Relaxed point defects in RuMg9TlRb3F30N6H24 (P1)

Each is one defect in a periodic cell, named by the atoms that it adds and removes. Nearby atoms may have rearranged, and its site needn't be the most stable one. Unless it was free, the lattice is the bulk crystal's, which may come from another functional.

Mg in place of one F atom (F29H24Mg10N6Rb3RuTl, charge -1, atomic moments summing to 1.9 μB), loosely relaxed in r2SCAN:
74
Lattice="-9.0809 0.0205 0.0152 1.8297 0.7907 -8.8767 3.6515 -8.3551 -0.0065" pbc="T T T"
N 0.957 -2.429 -8.537
H 1.263 -3.38 -8.299
Ru -2.815 -6.916 -8.041
H -3.109 -3.722 -8.033
F 4.286 -5.801 -7.949
F -1.855 -1.721 -7.945
Mg -0.149 -5.945 -7.823
H 0.686 -1.927 -7.69
F 1.678 -5.047 -7.632
Rb -4.546 -0.971 -7.544
H -0.956 -0.2 -7.366
H 3.398 -7.045 -7.283
Mg 3.501 -4.307 -7.099
F -0.787 -4.144 -7.02
F 1.788 -0.427 -7.024
N -0.804 0.608 -6.757
F -3.64 -3.486 -6.585
H 1.937 -7.368 -6.471
F 0.256 -6.974 -6.156
F -6.316 -2.777 -6.127
Mg -1.758 -2.657 -6.137
H -0.266 0.314 -5.939
H 0.303 -4.352 -5.723
F 0.01 -1.934 -5.695
Tl -2.599 -6.064 -5.615
F 3.484 -5.333 -5.383
F -2.709 -1.171 -5.302
Mg 1.829 -1.237 -5.303
H 1.755 -5.011 -5.188
N 0.872 -4.581 -4.895
H -5.087 -2.871 -4.819
F -5.399 -0.474 -4.837
F 0.912 0.357 -4.46
H 1.093 -3.716 -4.389
Mg -3.587 0.371 -4.447
H 0.362 -5.234 -4.293
H -3.646 -3.566 -4.323
F -1.776 -3.628 -4.348
F 1.833 -7.203 -4.007
N -4.491 -3.079 -4.009
Mg 3.588 -6.36 -3.75
F 1.818 -2.336 -3.622
H -4.193 -2.207 -3.552
F -0.761 -6.417 -3.438
H -5.021 -3.665 -3.357
H -2.906 -7.772 -3.02
Rb -0.88 -1.352 -2.965
H -5.734 -0.772 -2.975
F -3.68 -5.599 -2.799
Mg -1.777 -4.772 -2.709
F 2.767 -4.807 -2.722
F -3.658 -0.738 -2.74
N -6.263 -0.153 -2.352
F -0.001 -4.08 -2.217
F -5.39 -7.259 -2.064
H -7.05 -0.708 -1.915
Mg 1.801 -3.348 -1.849
F -2.74 -3.27 -1.717
H -5.595 0.128 -1.596
F -5.425 -2.473 -1.399
Rb 0.989 -6.698 -1.296
Mg -3.725 -6.771 -1.249
F -7.991 -1.731 -1.082
F -1.97 -5.818 -0.954
Mg -3.669 -1.628 -0.9
H -5.045 -3.832 -0.716
F -2.002 -0.883 -0.5
H -5.242 -5.503 -0.406
H -3.707 -4.718 -0.253
H -1.658 -3.257 -0.317
N -4.722 -4.646 -0.165
F -4.66 -0.009 -0.175
H -0.121 -2.669 -0.096
F 1.786 -4.169 -0.014

Mg in place of one F atom (F29H24Mg10N6Rb3RuTl, charge -3), loosely relaxed in r2SCAN:
74
Lattice="-9.0809 0.0205 0.0152 1.8297 0.7907 -8.8767 3.6515 -8.3551 -0.0065" pbc="T T T"
H -1.955 -3.493 -8.734
N 0.884 -2.491 -8.576
H -3.425 -4.031 -8.388
H 1.172 -3.45 -8.338
H -1.962 -5.671 -8.059
F 4.159 -5.726 -8.006
Ru -2.449 -7.182 -7.946
Mg -0.072 -6.133 -7.88
F -1.792 -1.645 -7.933
F 1.628 -5.007 -7.662
H 0.567 -2.015 -7.732
Rb -4.466 -1.116 -7.577
H -0.713 -0.075 -7.568
H 3.557 -6.915 -7.276
Mg 3.473 -4.277 -7.105
F 1.866 -0.548 -7.096
F -0.771 -4.066 -6.996
N 3.011 -7.709 -6.854
H 2.07 -7.405 -6.56
F -3.698 -3.485 -6.543
F 0.482 -6.988 -6.154
Mg -1.804 -2.665 -6.151
F 2.722 -2.821 -6.101
H -0.143 0.272 -6.042
H 0.246 -4.357 -5.769
Tl -2.69 -6 -5.723
F -0.006 -1.886 -5.707
F 3.363 -5.334 -5.388
F -2.729 -1.181 -5.294
Mg 1.836 -1.221 -5.317
H 1.699 -4.999 -5.185
N 0.805 -4.572 -4.92
H -5.152 -2.877 -4.78
F -5.405 -0.538 -4.798
Mg -3.606 0.387 -4.492
F 0.903 0.352 -4.479
H -3.804 -3.778 -4.403
H 0.995 -3.706 -4.411
H 0.283 -5.225 -4.329
F -1.73 -3.573 -4.341
F 1.833 -7.223 -3.984
N -4.512 -3.134 -4.019
Mg 3.588 -6.358 -3.756
H -4.064 -2.292 -3.641
F 1.762 -2.298 -3.619
F -0.761 -6.422 -3.484
H -5.051 -3.612 -3.292
Rb -0.885 -1.342 -2.991
H -5.816 -0.578 -2.972
H -3.046 -7.566 -2.845
F -3.746 -5.649 -2.816
Mg -1.844 -4.812 -2.753
F 2.704 -4.77 -2.766
F -3.662 -0.717 -2.773
N -6.342 -0.007 -2.302
F -0.033 -4.072 -2.245
F 3.61 -7.271 -2.07
H -7.102 -0.563 -1.854
Mg 1.773 -3.304 -1.849
F -2.762 -3.232 -1.807
H -2.06 -8.068 -1.544
F -5.487 -2.347 -1.487
Rb 0.979 -6.651 -1.339
F 1.002 -1.753 -1.066
Mg -4.114 -6.393 -1.001
F -1.96 -5.828 -1.017
Mg -3.695 -1.623 -0.951
H -5.022 -3.83 -0.81
F -2.005 -0.916 -0.568
H -1.7 -3.308 -0.393
N -4.643 -4.606 -0.289
F -4.539 0.001 -0.154
H -0.173 -2.722 -0.085
F 1.7 -4.121 -0.031

Mg in place of one F atom (F29H24Mg10N6Rb3RuTl, charge -2, atomic moments summing to 1 μB), loosely relaxed in r2SCAN:
74
Lattice="-9.0809 0.0205 0.0152 1.8297 0.7907 -8.8767 3.6515 -8.3551 -0.0065" pbc="T T T"
H -1.891 -3.472 -8.831
N 0.922 -2.474 -8.581
H -3.327 -3.987 -8.345
H 1.139 -3.416 -8.239
H -1.921 -5.739 -8.121
Ru -2.664 -7.162 -8.007
Mg -0.05 -6.004 -7.905
F 4.329 -5.802 -7.936
F -1.835 -1.652 -7.929
H 0.771 -1.821 -7.805
F 1.706 -5.046 -7.647
Rb -4.513 -1.063 -7.565
H -0.778 0.008 -7.63
H 3.51 -6.928 -7.114
Mg 3.547 -4.295 -7.121
F 1.722 -0.516 -7.073
F -0.75 -4.147 -7.004
N 2.906 -7.723 -6.823
H 1.962 -7.412 -6.562
F -3.669 -3.496 -6.567
F 0.299 -6.98 -6.186
Mg -1.794 -2.673 -6.176
F -6.334 -2.786 -6.133
H -0.321 0.134 -6.035
Tl -2.645 -6.066 -5.678
H 0.275 -4.366 -5.739
F -0.03 -1.919 -5.668
F 3.455 -5.329 -5.399
F -2.741 -1.181 -5.304
Mg 1.809 -1.241 -5.308
H 1.743 -4.998 -5.2
N 0.854 -4.58 -4.908
H -5.107 -2.866 -4.818
F -5.427 -0.487 -4.833
Mg -3.611 0.377 -4.469
F 0.901 0.361 -4.486
H 1.057 -3.712 -4.404
F -1.779 -3.62 -4.358
H 0.353 -5.235 -4.3
H -3.664 -3.558 -4.338
F 1.818 -7.213 -4.031
N -4.507 -3.072 -4.012
Mg 3.575 -6.372 -3.775
F 1.787 -2.312 -3.626
H -4.22 -2.199 -3.554
F -0.765 -6.414 -3.467
H -5.032 -3.666 -3.362
Rb -0.905 -1.354 -2.977
H -5.857 -0.612 -2.972
H -3.089 -7.608 -2.874
F -3.706 -5.64 -2.866
F 2.735 -4.785 -2.787
Mg -1.814 -4.798 -2.721
F -3.693 -0.697 -2.745
N -6.371 -0.028 -2.308
F -0.011 -4.091 -2.242
F 3.619 -7.267 -2.083
Mg 1.809 -3.327 -1.862
F -2.748 -3.229 -1.788
H -7.123 -0.584 -1.842
H -2.064 -8.074 -1.58
F -5.491 -2.353 -1.461
Rb 1.015 -6.663 -1.295
Mg -4.084 -6.376 -1.076
F 1.009 -1.789 -1.074
F -1.99 -5.851 -0.968
Mg -3.728 -1.622 -0.928
H -5.021 -3.86 -0.821
F -2.052 -0.891 -0.519
N -4.603 -4.618 -0.301
H -1.716 -3.281 -0.333
H -0.115 -2.862 -0.225
F -0.987 -8.328 -0.128
F 1.757 -4.161 -0.034

Mg in place of one N atom (F30H24Mg10N5Rb3RuTl, charge +1), loosely relaxed in r2SCAN:
74
Lattice="-9.0809 0.0205 0.0152 1.8297 0.7907 -8.8767 3.6515 -8.3551 -0.0065" pbc="T T T"
H 1.78 -2.945 -8.778
Ru -7.24 0.796 -8.83
Mg -0.248 -3.075 -8.684
F -1.69 -6.673 -8.412
H -3.031 -4.188 -8.307
F -1.73 -1.919 -8.037
H 0.748 -1.502 -7.959
Mg 0.105 -6.043 -7.926
F 4.453 -5.979 -7.92
F 1.803 -5.118 -7.58
Rb -4.555 -1.004 -7.545
H 0.51 -1.836 -7.334
H 3.301 -7.072 -7.187
F -0.751 -4.201 -7.197
H -0.974 -0.266 -7.173
Mg 3.6 -4.342 -7.105
F -7.135 -0.101 -6.904
F -3.572 -3.6 -6.703
N -0.871 0.589 -6.628
H 1.852 -7.409 -6.381
F 0.089 -6.975 -6.201
F -6.324 -2.756 -6.176
Mg -1.868 -2.744 -6.074
Tl -2.745 -6.214 -5.767
H 0.523 -4.332 -5.771
H -0.337 0.392 -5.771
F -0.055 -2.027 -5.607
F 3.618 -5.371 -5.341
F -2.759 -1.185 -5.335
Mg 1.821 -1.243 -5.254
H 1.893 -5.009 -5.101
N 0.98 -4.585 -4.897
H -5.122 -2.854 -4.854
F -5.453 -0.397 -4.775
H 0.398 -5.249 -4.377
F -1.912 -3.778 -4.406
Mg -3.609 0.377 -4.428
F 0.88 0.381 -4.439
H 1.129 -3.737 -4.338
H -3.681 -3.453 -4.228
F 1.832 -7.188 -3.988
N -4.58 -3.02 -3.997
Mg 3.632 -6.374 -3.598
F -0.852 -6.38 -3.546
F 1.829 -2.264 -3.544
H -4.413 -2.126 -3.525
H -5.129 -3.648 -3.398
H -5.987 -0.137 -3.102
F -3.589 -5.619 -3.027
Rb -0.905 -1.396 -3.042
Mg -1.769 -4.818 -2.754
F -6.301 -4.773 -2.684
F -3.651 -0.669 -2.684
H -3.139 -7.224 -2.389
F 0.027 -4.035 -2.361
N -6.382 0.203 -2.215
H -7.103 -0.444 -1.866
F 3.602 -7.335 -1.825
Mg 1.855 -3.261 -1.799
F -2.621 -3.257 -1.575
H -1.994 -8.095 -1.511
Rb 0.925 -6.576 -1.341
F -5.38 -2.495 -1.311
H -4.838 -4.188 -0.908
F -8.056 -1.597 -0.947
Mg -3.696 -1.557 -0.934
H -5.307 -5.792 -0.829
F -1.829 -5.579 -0.768
H -3.74 -5.458 -0.62
H -0.315 -3.459 -0.545
N -4.674 -5.088 -0.437
F -1.905 -0.859 -0.442
F -7.162 -4.212 -0.007
F -4.566 0.001 -0.042

Mg in place of one N atom (F30H24Mg10N5Rb3RuTl, charge -1), loosely relaxed in r2SCAN:
74
Lattice="-9.0809 0.0205 0.0152 1.8297 0.7907 -8.8767 3.6515 -8.3551 -0.0065" pbc="T T T"
F -5.422 -3.383 -8.843
H 1.71 -1.988 -8.767
Ru -7.255 0.794 -8.808
N 0.953 -2.582 -8.4
H 1.301 -3.537 -8.277
F -1.75 -6.718 -8.2
H -2.873 -4.319 -8.246
Mg 0.041 -5.966 -8.016
F 4.524 -5.915 -7.934
F -1.764 -1.709 -7.94
F 1.834 -5.144 -7.648
Rb -4.505 -0.988 -7.575
H 0.626 -2.241 -7.485
H 3.416 -7.169 -7.308
H -1.027 -0.294 -7.192
Mg -5.412 -4.297 -7.074
F -0.775 -4.348 -7.144
F -7.227 -0.243 -6.987
F -3.558 -3.554 -6.683
N -0.827 0.593 -6.714
H 1.945 -7.28 -6.515
F 0.22 -6.965 -6.295
F -6.305 -2.759 -6.178
Mg -1.74 -2.807 -6.216
F 0.052 -2.017 -5.851
H 0.422 -4.476 -5.783
H -0.317 0.409 -5.832
Tl -2.725 -6.215 -5.582
F 3.641 -5.352 -5.367
F -2.628 -1.22 -5.315
Mg -7.203 -1.177 -5.224
H 1.876 -5.036 -5.132
F -5.286 -0.293 -5.001
N 0.965 -4.614 -4.926
H -5.263 -2.993 -4.707
F 0.733 0.308 -4.578
Mg -3.434 0.413 -4.56
F -1.715 -3.779 -4.457
H 1.124 -3.707 -4.457
H -3.829 -2.25 -4.404
H 0.452 -5.225 -4.291
F 1.934 -7.147 -4.042
N -4.628 -2.706 -3.961
F 1.612 -2.384 -3.66
Mg -5.302 -6.275 -3.555
F -0.652 -6.402 -3.487
H -2.991 -6.935 -3.394
H -4.326 -3.56 -3.445
H -5.148 -1.973 -3.33
Rb -0.857 -1.372 -3.06
F -3.814 -4.979 -3.005
F 2.674 -4.799 -2.719
Mg -1.854 -4.678 -2.7
F -3.547 -0.39 -2.663
H -5.832 -1.098 -2.645
Mg -1.76 -7.761 -2.383
F -0.029 -4.023 -2.179
F 3.605 -7.261 -1.802
Mg -7.203 -3.217 -1.811
F -2.606 -3.11 -1.68
H -3.563 -7.912 -1.463
H -6.894 -0.245 -1.502
Rb 1.057 -6.48 -1.297
F -1.826 -5.962 -1.069
F -5.335 -2.713 -1.109
Mg -3.675 -1.636 -0.908
H -4.954 -5.86 -0.85
H -4.821 -4.176 -0.756
F 0.878 -1.767 -0.826
H -3.491 -5.174 -0.524
F -1.915 -0.783 -0.461
N -4.492 -5.08 -0.369
F -1.006 -8.299 -0.292
H -1.64 -3.347 -0.208

Mg in place of one N atom (F30H24Mg10N5Rb3RuTl, charge -3), loosely relaxed in r2SCAN:
74
Lattice="-9.0809 0.0205 0.0152 1.8297 0.7907 -8.8767 3.6515 -8.3551 -0.0065" pbc="T T T"
Ru -3.489 -7.333 -8.819
F 1.404 -7.407 -8.557
N 0.909 -2.468 -8.396
F -1.627 -6.509 -8.197
H -2.954 -4.051 -8.223
H 1.111 -3.412 -8.057
Mg 0.189 -5.971 -8.025
F -1.803 -1.727 -7.973
Rb -4.581 -0.946 -7.838
F 4.243 -5.889 -7.741
F 1.781 -4.918 -7.559
H 0.795 -1.849 -7.595
H -0.929 -0.295 -7.181
H 3.409 -7.12 -7.148
F -0.788 -4.303 -7.069
Mg -5.47 -4.239 -7.049
F -7.23 -0.188 -6.967
F -3.573 -3.493 -6.669
N -0.788 0.537 -6.61
H 1.94 -7.423 -6.433
F 0.265 -6.905 -6.245
Mg -1.71 -2.759 -6.207
F -6.283 -2.665 -6.234
Tl -2.723 -6.179 -5.823
H 0.288 -4.617 -5.75
F 0.07 -1.984 -5.757
H -0.295 0.319 -5.738
F -5.433 -5.242 -5.281
F -2.575 -1.213 -5.328
F -5.148 -0.227 -5.31
Mg -7.123 -1.138 -5.168
H 1.659 -5.336 -5.082
N 0.856 -4.735 -4.908
H -5.144 -2.929 -4.902
H 1.194 -3.813 -4.559
Mg -3.424 0.382 -4.562
F -1.84 -3.753 -4.453
F 0.803 0.356 -4.522
H -3.755 -2.193 -4.41
H 0.299 -5.125 -4.145
N -4.63 -2.605 -4.084
F 1.956 -7.234 -4.034
F 1.663 -2.645 -3.738
Mg -5.202 -6.254 -3.559
H -5.231 -1.858 -3.634
F -0.77 -6.653 -3.511
H -4.424 -3.417 -3.464
H -6.271 -0.86 -3.44
H -3.129 -6.582 -3.306
Rb -0.741 -1.393 -2.987
F -3.982 -4.738 -2.905
F 2.601 -4.999 -2.821
Mg -2.032 -4.675 -2.666
F -3.54 -0.558 -2.722
Mg -2.125 -7.81 -2.544
F -0.149 -4.338 -2.415
Mg -7.055 -3.453 -1.941
F -5.368 -7.086 -1.799
F -2.608 -3.03 -1.648
F -5.291 -2.711 -1.398
Rb 1.017 -6.589 -1.318
F 0.825 -2.446 -1.103
H -5.626 -0.335 -1.075
F -1.851 -5.844 -0.967
H -4.659 -4.131 -0.854
Mg -3.707 -1.45 -0.898
H -4.943 -5.791 -0.724
H -7.998 -0.63 -0.728
F -1.778 -0.755 -0.504
H -3.462 -5.196 -0.323
N -4.459 -4.984 -0.306
H -1.763 -3.242 -0.101
H -0.133 -2.913 -0.135
F -7.064 -4.336 -0.016

Mg in place of one N atom (F30H24Mg10N5Rb3RuTl, charge -2, atomic moments summing to 1 μB), loosely relaxed in r2SCAN:
74
Lattice="-9.0809 0.0205 0.0152 1.8297 0.7907 -8.8767 3.6515 -8.3551 -0.0065" pbc="T T T"
H 1.679 -1.976 -8.853
F -5.391 -3.423 -8.848
Ru -7.205 0.803 -8.789
N 0.943 -2.544 -8.379
H -3.045 -4.187 -8.253
F -1.654 -6.616 -8.159
H 1.286 -3.495 -8.228
Mg 0.094 -5.923 -7.992
F -1.817 -1.725 -7.961
F -4.637 -5.725 -7.731
Rb -4.574 -0.946 -7.704
F 1.82 -5.072 -7.613
H 0.69 -2.146 -7.466
H -0.838 -0.25 -7.257
H 3.55 -7.088 -7.24
F -0.783 -4.31 -7.11
Mg -5.463 -4.206 -7.016
F -7.219 -0.271 -6.881
N 2.941 -7.747 -6.724
F -3.581 -3.464 -6.654
H 2.027 -7.322 -6.534
F 0.342 -6.975 -6.333
Mg -1.735 -2.778 -6.204
F -6.313 -2.696 -6.144
F 0.035 -1.984 -5.78
H -0.242 0.388 -5.829
Tl -2.736 -6.198 -5.727
H 0.316 -4.532 -5.743
F 3.567 -5.273 -5.305
F -2.59 -1.235 -5.311
F -5.163 -0.217 -5.191
H 1.807 -5.053 -5.146
Mg -7.087 -1.109 -5.093
N 0.895 -4.648 -4.909
H -5.232 -2.974 -4.769
Mg -3.38 0.377 -4.594
F 4.522 -7.951 -4.482
H 1.065 -3.728 -4.467
F -1.795 -3.787 -4.447
H -3.786 -2.287 -4.404
H 0.425 -5.254 -4.232
F 2.007 -7.25 -4.077
N -4.643 -2.663 -3.997
Mg -5.36 -6.258 -3.556
F 1.603 -2.484 -3.65
F -0.445 -6.569 -3.466
H -5.174 -1.874 -3.489
H -4.431 -3.497 -3.41
H -2.699 -6.575 -3.27
H -5.99 -0.833 -3.14
F -4.005 -4.922 -2.967
Rb -0.828 -1.394 -3.01
F 2.558 -4.897 -2.737
Mg -1.994 -4.782 -2.719
F -3.569 -0.543 -2.639
Mg -1.712 -7.723 -2.33
F -0.118 -4.195 -2.243
Mg 1.792 -3.395 -1.864
F -5.403 -7.189 -1.837
F -2.633 -3.192 -1.663
H -6.885 -0.368 -1.681
F -5.383 -2.625 -1.299
Rb 1.134 -6.609 -1.208
H -7.291 0.021 -1.137
F -1.796 -5.958 -0.983
F 0.845 -2.059 -0.952
H -4.841 -4.211 -0.865
Mg -3.659 -1.69 -0.926
H -4.921 -5.899 -0.791
F -1.954 -0.876 -0.463
H -3.529 -5.118 -0.362
N -4.545 -5.048 -0.344
F -4.662 0.041 -0.347
H -1.692 -3.348 -0.132

Mg in place of one Rb atom (F30H24Mg10N6Rb2RuTl, charge +1), loosely relaxed in r2SCAN:
74
Lattice="-9.0809 0.0205 0.0152 1.8297 0.7907 -8.8767 3.6515 -8.3551 -0.0065" pbc="T T T"
H 1.668 -1.866 -8.723
F -1.648 -6.779 -8.38
H 1.394 -3.474 -8.351
N 0.962 -2.545 -8.425
H -2.97 -4.067 -8.302
F 4.465 -5.904 -8.007
Mg 0.069 -5.843 -7.989
F -1.766 -1.67 -7.972
F 1.839 -5.084 -7.615
Rb -4.52 -0.971 -7.558
H 0.584 -2.282 -7.506
H 3.324 -7.099 -7.322
Mg 3.614 -4.322 -7.153
H -1.048 -0.268 -7.156
F -0.848 -4.349 -7.012
F -7.237 -0.212 -7.028
N 2.796 -7.725 -6.701
F -3.577 -3.588 -6.688
H 1.9 -7.286 -6.458
F 0.16 -6.94 -6.212
Mg -1.787 -2.771 -6.188
F -6.266 -2.739 -6.16
Tl -2.751 -6.155 -5.832
F 0.031 -1.999 -5.805
H -0.293 0.465 -5.849
H 0.299 -4.469 -5.624
F 3.569 -5.404 -5.357
F -2.689 -1.189 -5.322
Mg 1.827 -1.219 -5.311
H 1.852 -4.965 -5.178
H -5.058 -2.881 -4.883
N 0.96 -4.575 -4.844
F -5.448 -0.349 -4.811
Mg -3.621 0.346 -4.535
F 0.814 0.392 -4.463
F -1.833 -3.824 -4.402
H 1.162 -3.661 -4.418
H -3.61 -3.437 -4.204
H 0.565 -5.181 -4.125
N -4.534 -3.033 -4.009
F 1.701 -7.202 -3.601
Mg -5.422 -6.304 -3.555
F 1.814 -2.241 -3.574
H -4.411 -2.142 -3.531
H -5.091 -3.665 -3.417
F -0.646 -6.507 -3.126
F -3.557 -5.629 -3.099
Rb -0.842 -1.471 -3.129
H -6.055 -0.168 -3.086
F -6.283 -4.733 -2.698
F -3.624 -0.638 -2.691
Mg -1.77 -4.776 -2.595
H -3.165 -7.201 -2.423
N -2.788 -8.138 -2.224
F 0.036 -4.041 -2.207
Mg 0.663 -7.342 -1.802
F 3.559 -7.22 -1.799
Mg 1.831 -3.287 -1.786
H -7.167 -0.405 -1.846
F -2.662 -3.156 -1.72
H -2.051 -8.055 -1.519
F -5.425 -2.394 -1.32
H -4.813 -4.098 -0.9
Mg -3.658 -1.681 -0.899
F -8.127 -1.603 -0.925
H -5.074 -5.743 -0.823
F -1.89 -5.665 -0.83
F -1.981 -0.437 -0.721
H -3.542 -5.139 -0.524
F -0.689 -8.051 -0.367
N -4.549 -4.961 -0.416
H -1.614 -3.375 -0.251
Ru -5.426 -8.281 0.004
F -7.234 -4.13 0.006

Mg in place of one Tl atom (F30H24Mg10N6Rb3Ru, charge +1), loosely relaxed in r2SCAN:
74
Lattice="-9.0809 0.0205 0.0152 1.8297 0.7907 -8.8767 3.6515 -8.3551 -0.0065" pbc="T T T"
F -5.382 -3.41 -8.855
Ru 1.825 0.781 -8.87
H 1.632 -1.893 -8.786
N 0.924 -2.556 -8.464
H -2.928 -4.135 -8.283
H 1.353 -3.477 -8.315
F -1.78 -1.738 -7.978
Mg 0.062 -5.874 -7.916
F -1.896 -6.702 -7.828
F 1.9 -5.102 -7.593
H 0.508 -2.237 -7.585
Rb -4.471 -1.007 -7.577
F -4.355 -6.049 -7.535
H 3.206 -7.167 -7.3
H -1.185 -0.325 -7.212
Mg -5.409 -4.295 -7.044
F -0.798 -4.308 -7.035
F 1.806 -0.224 -7.026
F -3.557 -3.624 -6.683
N -1.002 0.559 -6.715
H 1.746 -7.354 -6.49
F 0.152 -6.895 -6.2
Mg -1.809 -2.783 -6.187
F -6.243 -2.704 -6.151
Mg -3.06 -6.896 -6.071
H -0.491 0.371 -5.853
F 0.013 -1.953 -5.773
H 0.376 -4.344 -5.721
F -5.431 -5.297 -5.317
Mg 1.805 -1.301 -5.308
F -2.767 -1.176 -5.33
H 1.823 -4.991 -5.14
F -5.578 0.033 -5.092
N 0.927 -4.566 -4.88
H -5.015 -2.834 -4.839
F -4.367 -7.719 -4.722
Mg 0.087 -7.889 -4.468
F -1.85 -3.784 -4.441
H 0.376 -5.218 -4.307
H 1.113 -3.716 -4.343
H -3.578 -3.44 -4.22
F 1.92 -7.182 -3.994
N -4.473 -2.989 -3.984
Mg -5.413 -6.259 -3.596
F -0.809 -6.322 -3.574
F -7.247 -2.148 -3.548
H -4.267 -2.097 -3.516
H -5.023 -3.593 -3.364
F -3.541 -5.651 -3.18
Rb -0.919 -1.397 -3.122
H -5.907 -0.195 -3
Mg -1.782 -4.777 -2.685
F -6.279 -4.723 -2.678
F -3.717 -0.62 -2.737
H -3.05 -7.185 -2.475
N -2.707 -8.119 -2.202
F 0.026 -3.982 -2.214
H -7.127 -0.362 -1.874
F -5.382 -7.255 -1.81
Mg 1.846 -3.255 -1.787
F -2.698 -3.2 -1.747
H -2.008 -8.044 -1.447
Rb 0.939 -6.558 -1.343
F -5.434 -2.435 -1.323
F -8.132 -1.592 -0.954
H -4.962 -5.776 -0.855
H -4.797 -4.108 -0.856
Mg -3.667 -1.612 -0.92
F -1.873 -5.762 -0.848
F -1.874 -0.788 -0.559
H -3.485 -5.095 -0.502
N -4.502 -4.98 -0.401
H -1.635 -3.411 -0.311
F -0.976 -8.297 -0.055

Ru in place of one F atom (F29H24Mg9N6Rb3Ru2Tl, charge +1), loosely relaxed in r2SCAN:
74
Lattice="-9.0809 0.0205 0.0152 1.8297 0.7907 -8.8767 3.6515 -8.3551 -0.0065" pbc="T T T"
H 1.596 -1.89 -8.759
Ru 1.773 0.782 -8.837
F -1.729 -6.701 -8.389
N 0.88 -2.537 -8.416
H -2.367 -4.007 -8.321
H 1.301 -3.461 -8.265
F 4.432 -5.944 -7.947
F -1.814 -1.69 -7.947
Mg 0.066 -5.936 -7.823
F 1.793 -5.068 -7.62
H 0.507 -2.202 -7.519
Rb -4.551 -0.998 -7.517
H 3.251 -7.079 -7.234
H -1.115 -0.254 -7.18
Mg -5.449 -4.283 -7.076
F -0.873 -4.335 -7.035
F 1.789 -0.233 -7.012
N 2.736 -7.752 -6.655
F -3.624 -3.558 -6.63
H 1.849 -7.351 -6.337
F 0.057 -6.955 -6.175
Mg -1.845 -2.702 -6.192
F -6.33 -2.741 -6.148
Tl -2.774 -6.139 -5.792
F -0.007 -1.964 -5.779
H -0.34 0.374 -5.834
H 0.315 -4.306 -5.695
F 3.547 -5.354 -5.373
F -2.748 -1.16 -5.306
Mg 1.798 -1.219 -5.281
H 1.787 -4.939 -5.179
N 0.89 -4.543 -4.878
H -5.16 -2.79 -4.814
F -5.475 -0.386 -4.811
F -1.864 -3.719 -4.457
F 4.528 -7.93 -4.411
Mg -3.646 0.399 -4.434
H 0.383 -5.224 -4.304
H 1.087 -3.691 -4.338
H -3.692 -3.418 -4.317
F 1.778 -7.164 -3.976
N -4.563 -2.984 -3.999
Mg 3.52 -6.326 -3.666
F -0.915 -6.315 -3.555
F 1.746 -2.255 -3.543
H -4.319 -2.115 -3.515
H -5.067 -3.613 -3.367
F -3.674 -5.475 -3.12
Rb -0.94 -1.371 -3.09
H -5.673 -0.48 -2.956
H -3.066 -7.627 -2.767
Mg -1.788 -4.655 -2.756
F 2.735 -4.782 -2.7
F -3.686 -0.63 -2.678
F -0.031 -4.007 -2.171
N -6.285 -0.072 -2.238
H -7.01 -0.743 -1.958
F -5.435 -7.265 -1.83
Mg 1.83 -3.286 -1.771
F -2.714 -3.155 -1.751
H -2.024 -8.194 -1.428
Rb 0.89 -6.569 -1.346
Ru -3.481 -6.404 -1.272
F -5.464 -2.392 -1.32
H -2.051 -5.742 -0.899
H -4.314 -4.037 -0.899
F 0.933 -1.651 -0.915
Mg -3.689 -1.593 -0.876
F -1.926 -0.785 -0.467
H -5.494 -5.066 -0.416
N -4.483 -4.915 -0.413
H -1.699 -3.375 -0.241
F -0.989 -8.278 -0.054
F 1.806 -4.2 -0.003

Ru in place of one F atom (F29H24Mg9N6Rb3Ru2Tl, charge +3), loosely relaxed in r2SCAN:
74
Lattice="-9.0809 0.0205 0.0152 1.8297 0.7907 -8.8767 3.6515 -8.3551 -0.0065" pbc="T T T"
H 1.66 -1.889 -8.758
Ru -3.533 -7.452 -8.739
H -2.985 -3.985 -8.39
N 0.957 -2.56 -8.445
H 1.426 -3.458 -8.308
Mg 0.459 -5.894 -8.182
F 4.36 -5.996 -8.007
F -1.744 -1.772 -7.961
Ru -2.109 -6.568 -7.658
H 0.552 -2.245 -7.555
F 1.959 -5.04 -7.529
Rb -4.445 -1.139 -7.546
F -1.01 -4.749 -7.42
H 3.159 -7.091 -7.236
H -1.113 -0.307 -7.177
Mg -5.384 -4.264 -7.065
F 1.714 -0.278 -7.066
F -3.523 -3.65 -6.705
F -0.226 -6.983 -6.649
N -0.939 0.555 -6.642
H 1.829 -7.451 -6.283
Mg -1.847 -2.696 -6.175
F -6.253 -2.739 -6.135
H 0.491 -4.264 -5.762
F 0.011 -2.093 -5.817
H -0.322 0.359 -5.846
Tl -2.894 -6.099 -5.26
F -5.385 -5.368 -5.318
Mg 1.811 -1.288 -5.275
F -2.756 -1.169 -5.323
H 1.865 -4.985 -5.154
N 0.961 -4.569 -4.912
H -5.1 -2.79 -4.797
F -5.5 -0.336 -4.834
F -1.864 -3.823 -4.468
F 4.522 -7.954 -4.45
H 0.372 -5.243 -4.41
Mg -3.657 0.301 -4.364
H 1.134 -3.743 -4.322
H -3.61 -3.325 -4.214
F 1.771 -7.18 -4.052
N -4.537 -2.976 -3.956
F -0.881 -6.335 -3.654
Mg 3.532 -6.388 -3.605
F 1.784 -2.246 -3.527
H -5.037 -3.669 -3.39
H -4.41 -2.115 -3.415
H -5.992 -0.127 -3.165
F -3.592 -5.638 -3.127
Rb -0.9 -1.416 -3.115
F -6.29 -4.796 -2.692
Mg -1.702 -4.7 -2.626
F -3.632 -0.652 -2.646
H -3.04 -7.236 -2.308
F 0.061 -3.956 -2.21
N -6.33 0.164 -2.237
H -7.067 -0.48 -1.943
Mg -7.197 -3.265 -1.792
F -5.36 -7.279 -1.668
F -2.648 -3.196 -1.729
H -5.552 0.117 -1.568
Rb 0.956 -6.54 -1.446
F -5.42 -2.413 -1.326
F -1.776 -5.8 -0.975
H -5.056 -5.565 -0.994
H -4.794 -3.924 -0.933
Mg -3.596 -1.634 -0.891
F -8.098 -1.454 -0.774
H -3.535 -4.98 -0.587
N -4.543 -4.829 -0.504
F -1.768 -0.765 -0.448
H -1.601 -3.414 -0.29
F -4.493 0.004 -0.111
F -7.22 -4.165 -0.006
